Relaxed surfaces of V9Ti2Se16 (P-1)

Miller indices refer to the conventional cell with roughly a = 6.1 Å, b = 13.4 Å, c = 6.9 Å, alpha = 76.3°, beta = 117.8°, gamma = 90.1°. A slab's termination, or an adsorbate's site, needn't be the most stable one. Unless it was free, the lattice is the bulk crystal's, which may come from another functional.

A (010) slab (32 Se, 4 Ti and 18 V atoms), relaxed in PBEsol:
54
Lattice="6.0735 0 0 2.8482 6.1286 0 0 0 39.8417" pbc="T T F"
Se 4.778 2.475 7.173
Se 0.896 0.005 8.096
Ti 2.92 1.425 8.183
Se 1.838 3.314 9.093
V 5.701 1.957 9.386
Se 3.968 0.288 10.002
V 2.887 5.252 10.298
Se 4.996 3.99 10.537
V 3.302 2.355 11.104
Se 0.969 1.146 11.407
Se 7.956 4.074 12.302
V 5.584 2.886 12.619
Se 3.948 1.191 13.117
V 2.848 6.12 13.444
Se 4.966 4.91 13.775
V 3.322 3.213 14.258
Se 0.968 2.031 14.565
Se 7.932 4.947 15.465
V 5.588 3.747 15.806
Se 3.929 2.062 16.298
V 6.091 0.853 16.531
Se 4.957 5.755 17.002
V 3.23 4.09 17.429
Se 7.019 2.845 17.765
Se 8.018 6.007 18.66
Ti 5.859 4.652 19.105
Se 3.976 3.074 19.519
Se 2.023 0.508 20.326
Ti 2.988 5.059 20.739
Se 6.902 3.703 21.185
Se 5.053 0.737 22.08
V 5.616 5.621 22.415
Se 3.89 3.956 22.843
V 5.981 2.729 23.314
Se 2.069 1.52 23.546
V 3.258 5.963 24.039
Se 6.988 4.764 24.379
Se 5.03 1.551 25.279
V 2.676 0.369 25.587
Se 3.88 4.801 26.07
V 5.998 3.591 26.401
Se 2.051 2.391 26.728
V 0.414 0.696 27.225
Se 6.964 5.636 27.543
Se 5.03 2.437 28.438
V 2.696 1.227 28.741
Se 3.85 5.722 29.308
V 5.96 4.459 29.547
Se 2.03 3.295 29.842
V 6.371 1.626 30.459
Se 4.16 0.269 30.752
Ti 3.078 2.158 31.662
Se 5.102 3.578 31.749
Se 1.221 1.108 32.672
